Relaxed structures: CsAu2P

In CsAu2P, a fraction x of the P atoms was replaced by As. Every composition used one cell of 8 atoms with 2 of these sites, and the atoms and the lattice relaxed.

CsAu2P (Cmcm), relaxed in PBEsol (VASP):
{"group": "Cmcm", "cell": {"a": 4.54, "b": 14.426, "c": 7.494}, "sites": [["Au", "4a", 0, 0, 0], ["Au", "4c", 0, 0.3638, 0.25], ["Cs", "4c", 0, 0.3534, 0.75], ["P", "4c", 0, 0.0979, 0.75]]}

CsAu2P (Cmcm), relaxed in r2SCAN (VASP):
{"group": "Cmcm", "cell": {"a": 4.566, "b": 14.669, "c": 7.547}, "sites": [["Au", "4a", 0, 0, 0], ["Au", "4c", 0, 0.3648, 0.25], ["Cs", "4c", 0, 0.352, 0.75], ["P", "4c", 0, 0.0967, 0.75]]}

CsAu2P (Cmcm), relaxed in N12 (VASP):
{"group": "Cmcm", "cell": {"a": 4.56, "b": 14.563, "c": 7.643}, "sites": [["Au", "4a", 0, 0, 0], ["Au", "4c", 0, 0.3695, 0.75], ["Cs", "4c", 0, 0.3505, 0.25], ["P", "4c", 0, 0.0937, 0.25]]}

CsAu2P (Cmcm), relaxed in TPSS (VASP):
{"group": "Cmcm", "cell": {"a": 4.609, "b": 14.665, "c": 7.72}, "sites": [["Au", "4a", 0, 0, 0], ["Au", "4c", 0, 0.3693, 0.75], ["Cs", "4c", 0, 0.353, 0.25], ["P", "4c", 0, 0.0941, 0.25]]}

Cs2Au4AsP (Amm2), relaxed in PBEsol (VASP):
{"group": "Amm2", "cell": {"a": 7.529, "b": 4.634, "c": 14.497}, "sites": [["As", "2b", 0.5, 0, 0.1006], ["Au", "2a", 0, 0, 0.3615], ["Au", "2b", 0.5, 0, 0.6455], ["Au", "4c", 0.2423, 0, 0.9966], ["Cs", "2a", 0, 0, 0.6433], ["Cs", "2b", 0.5, 0, 0.3597], ["P", "2a", 0, 0, 0.8963]]}

Cs2Au4AsP (Amm2), relaxed in r2SCAN (VASP):
{"group": "Amm2", "cell": {"a": 7.587, "b": 4.659, "c": 14.732}, "sites": [["As", "2b", 0.5, 0, 0.0995], ["Au", "2a", 0, 0, 0.3625], ["Au", "2b", 0.5, 0, 0.6437], ["Au", "4c", 0.2426, 0, 0.9968], ["Cs", "2a", 0, 0, 0.6449], ["Cs", "2b", 0.5, 0, 0.3578], ["P", "2a", 0, 0, 0.8981]]}

Cs2Au4AsP (Amm2), relaxed in N12 (VASP):
{"group": "Amm2", "cell": {"a": 7.701, "b": 4.651, "c": 14.663}, "sites": [["As", "2a", 0, 0, 0.0956], ["Au", "2a", 0, 0, 0.6397], ["Au", "2b", 0.5, 0, 0.3676], ["Au", "4c", 0.2575, 0, 0.9966], ["Cs", "2a", 0, 0, 0.3569], ["Cs", "2b", 0.5, 0, 0.6463], ["P", "2b", 0.5, 0, 0.9008]]}

Cs2Au4AsP (Amm2), relaxed in TPSS (VASP):
{"group": "Amm2", "cell": {"a": 7.782, "b": 4.706, "c": 14.753}, "sites": [["As", "2a", 0, 0, 0.0961], ["Au", "2a", 0, 0, 0.6392], ["Au", "2b", 0.5, 0, 0.3676], ["Au", "4c", 0.2578, 0, 0.9966], ["Cs", "2a", 0, 0, 0.3592], ["Cs", "2b", 0.5, 0, 0.6439], ["P", "2b", 0.5, 0, 0.9007]]}

CsAu2As (Cmcm), relaxed in PBEsol (VASP):
{"group": "Cmcm", "cell": {"a": 4.73, "b": 14.567, "c": 7.546}, "sites": [["As", "4c", 0, 0.1068, 0.75], ["Au", "4a", 0, 0, 0], ["Au", "4c", 0, 0.3525, 0.25], ["Cs", "4c", 0, 0.3634, 0.75]]}

CsAu2As (Cmcm), relaxed in N12 (VASP):
{"group": "Cmcm", "cell": {"a": 4.745, "b": 14.768, "c": 7.756}, "sites": [["As", "4c", 0, 0.1011, 0.25], ["Au", "4a", 0, 0, 0], ["Au", "4c", 0, 0.3588, 0.75], ["Cs", "4c", 0, 0.36, 0.25]]}

CsAu2As (Cmcm), relaxed in TPSS (VASP):
{"group": "Cmcm", "cell": {"a": 4.804, "b": 14.835, "c": 7.839}, "sites": [["As", "4c", 0, 0.1016, 0.25], ["Au", "4a", 0, 0, 0], ["Au", "4c", 0, 0.3594, 0.75], ["Cs", "4c", 0, 0.3626, 0.25]]}
